Relaxed surfaces of WIr2 (Pnma)

Miller indices refer to the conventional cell with roughly a = 4.8 Å, b = 4.4 Å, c = 8.4 Å. A slab's termination, or an adsorbate's site, needn't be the most stable one. Unless it was free, the lattice is the bulk crystal's, which may come from another functional.

A (010) slab (16 Ir and 8 W atoms), relaxed in r2SCAN:
24
Lattice="4.8013 0 0 0 8.346 0 0 0 21.3117" pbc="T T F"
Ir 4.051 1.475 7.409
Ir 1.65 2.698 7.409
Ir 3.974 4.259 7.38
Ir 1.574 8.26 7.38
W 1.613 5.46 7.491
W 4.013 7.059 7.491
W 0.82 1.299 9.51
W 3.22 2.874 9.51
Ir 3.204 0.068 9.562
Ir 0.804 4.105 9.562
Ir 3.161 5.615 9.576
Ir 0.76 6.904 9.576
Ir 4.041 1.442 11.736
Ir 1.641 2.731 11.736
Ir 3.998 4.241 11.75
Ir 1.597 8.278 11.75
W 1.581 5.472 11.801
W 3.982 7.047 11.801
W 0.788 1.287 13.821
W 3.189 2.886 13.821
Ir 3.228 0.086 13.932
Ir 0.827 4.087 13.932
Ir 3.151 5.648 13.903
Ir 0.75 6.871 13.903

A (010) slab with H2O added as an adsorbate (2 H, 32 Ir, 1 O and 16 W atoms), relaxed in r2SCAN with the first 24 atoms held:
51
Lattice="-9.6026 0 0 -4.8013 -8.346 0 0 0 21.3117" pbc="T T F"
Ir -10.43 -4.087 6.13
Ir -5.628 -4.087 6.13
Ir -8.029 -0.086 6.13
Ir -3.228 -0.086 6.13
Ir -10.353 -6.871 6.159
Ir -5.552 -6.871 6.159
Ir -12.753 -5.648 6.159
Ir -7.952 -5.648 6.159
W -7.99 -2.886 6.241
W -3.189 -2.886 6.241
W -5.589 -1.287 6.241
W -0.788 -1.287 6.241
Ir -11.2 -8.278 8.312
Ir -6.398 -8.278 8.312
W -13.584 -7.047 8.26
W -8.783 -7.047 8.26
W -11.183 -5.472 8.26
W -6.382 -5.472 8.26
Ir -8.799 -4.241 8.312
Ir -3.998 -4.241 8.312
Ir -6.442 -2.731 8.326
Ir -1.641 -2.731 8.326
Ir -8.843 -1.442 8.326
Ir -4.041 -1.442 8.326
Ir -10.365 -6.9 10.478
Ir -5.557 -6.907 10.494
Ir -12.77 -5.623 10.492
Ir -7.962 -5.614 10.482
Ir -10.407 -4.106 10.497
Ir -5.606 -4.109 10.491
W -8.024 -2.873 10.548
W -3.222 -2.874 10.545
W -5.626 -1.301 10.547
W -0.826 -1.295 10.543
Ir -8.009 -0.058 10.516
Ir -3.211 -0.064 10.493
W -13.61 -7.054 12.633
W -8.82 -7.052 12.57
W -11.223 -5.455 12.563
W -6.414 -5.468 12.559
Ir -6.456 -2.702 12.648
Ir -8.863 -1.499 12.639
Ir -4.048 -1.484 12.649
Ir -11.136 -8.27 12.672
Ir -6.413 -8.275 12.669
Ir -8.774 -4.27 12.68
Ir -3.974 -4.215 12.673
Ir -1.648 -2.705 12.651
O -13.576 -7.218 14.871
H -4.683 -7.853 15.066
H -12.739 -7.654 15.095

A (010) slab with NH3 added as an adsorbate (3 H, 32 Ir, 1 N and 16 W atoms), relaxed in r2SCAN with the first 24 atoms held:
52
Lattice="-9.6026 0 0 -4.8013 -8.346 0 0 0 21.3117" pbc="T T F"
Ir -10.43 -4.087 6.13
Ir -5.628 -4.087 6.13
Ir -8.029 -0.086 6.13
Ir -3.228 -0.086 6.13
Ir -10.353 -6.871 6.159
Ir -5.552 -6.871 6.159
Ir -12.753 -5.648 6.159
Ir -7.952 -5.648 6.159
W -7.99 -2.886 6.241
W -3.189 -2.886 6.241
W -5.589 -1.287 6.241
W -0.788 -1.287 6.241
Ir -11.2 -8.278 8.312
Ir -6.398 -8.278 8.312
W -13.584 -7.047 8.26
W -8.783 -7.047 8.26
W -11.183 -5.472 8.26
W -6.382 -5.472 8.26
Ir -8.799 -4.241 8.312
Ir -3.998 -4.241 8.312
Ir -6.442 -2.731 8.326
Ir -1.641 -2.731 8.326
Ir -8.843 -1.442 8.326
Ir -4.041 -1.442 8.326
Ir -10.365 -6.9 10.478
Ir -5.556 -6.908 10.493
Ir -12.772 -5.624 10.492
Ir -7.964 -5.614 10.48
Ir -10.407 -4.107 10.496
Ir -5.606 -4.11 10.49
W -8.025 -2.872 10.55
W -3.223 -2.873 10.545
W -5.625 -1.301 10.548
W -0.824 -1.295 10.542
Ir -8.01 -0.061 10.514
Ir -3.211 -0.064 10.494
W -8.822 -7.05 12.568
W -11.226 -5.452 12.56
W -6.413 -5.466 12.555
Ir -6.455 -2.7 12.649
Ir -1.647 -2.705 12.649
Ir -8.866 -1.497 12.643
Ir -11.134 -8.278 12.668
Ir -6.416 -8.281 12.665
W -13.614 -7.056 12.65
Ir -8.775 -4.271 12.681
Ir -3.977 -4.216 12.677
Ir -4.045 -1.482 12.652
N -13.549 -7.126 14.907
H -12.717 -7.621 15.216
H -4.763 -7.62 15.255
H -3.933 -6.191 15.302

A (010) slab with NH3 added as an adsorbate (3 H, 32 Ir, 1 N and 16 W atoms), relaxed in r2SCAN with the first 24 atoms held:
52
Lattice="-9.6026 0 0 -4.8013 -8.346 0 0 0 21.3117" pbc="T T F"
Ir -10.43 -4.087 6.13
Ir -5.628 -4.087 6.13
Ir -8.029 -0.086 6.13
Ir -3.228 -0.086 6.13
Ir -10.353 -6.871 6.159
Ir -5.552 -6.871 6.159
Ir -12.753 -5.648 6.159
Ir -7.952 -5.648 6.159
W -7.99 -2.886 6.241
W -3.189 -2.886 6.241
W -5.589 -1.287 6.241
W -0.788 -1.287 6.241
Ir -11.2 -8.278 8.312
Ir -6.398 -8.278 8.312
W -13.584 -7.047 8.26
W -8.783 -7.047 8.26
W -11.183 -5.472 8.26
W -6.382 -5.472 8.26
Ir -8.799 -4.241 8.312
Ir -3.998 -4.241 8.312
Ir -6.442 -2.731 8.326
Ir -1.641 -2.731 8.326
Ir -8.843 -1.442 8.326
Ir -4.041 -1.442 8.326
Ir -10.362 -6.901 10.482
Ir -5.555 -6.9 10.471
Ir -12.757 -5.616 10.476
Ir -7.961 -5.62 10.474
Ir -10.407 -4.102 10.516
Ir -5.606 -4.101 10.495
W -8.022 -2.874 10.547
W -5.622 -1.301 10.546
Ir -8.006 -0.074 10.497
Ir -3.2 -0.076 10.507
W -3.219 -2.874 10.553
W -0.821 -1.307 10.561
W -13.612 -7.058 12.57
W -8.816 -7.066 12.578
W -11.219 -5.473 12.568
W -6.424 -5.468 12.568
Ir -8.829 -1.462 12.647
Ir -4.083 -1.475 12.637
Ir -11.167 -8.265 12.679
Ir -6.369 -8.179 12.664
Ir -8.77 -4.273 12.669
Ir -4.014 -4.288 12.665
Ir -1.615 -2.786 12.724
Ir -6.454 -2.701 12.653
N -1.743 -2.504 14.868
H -1.797 -1.508 15.066
H -2.578 -2.963 15.217
H -10.525 -2.89 15.325
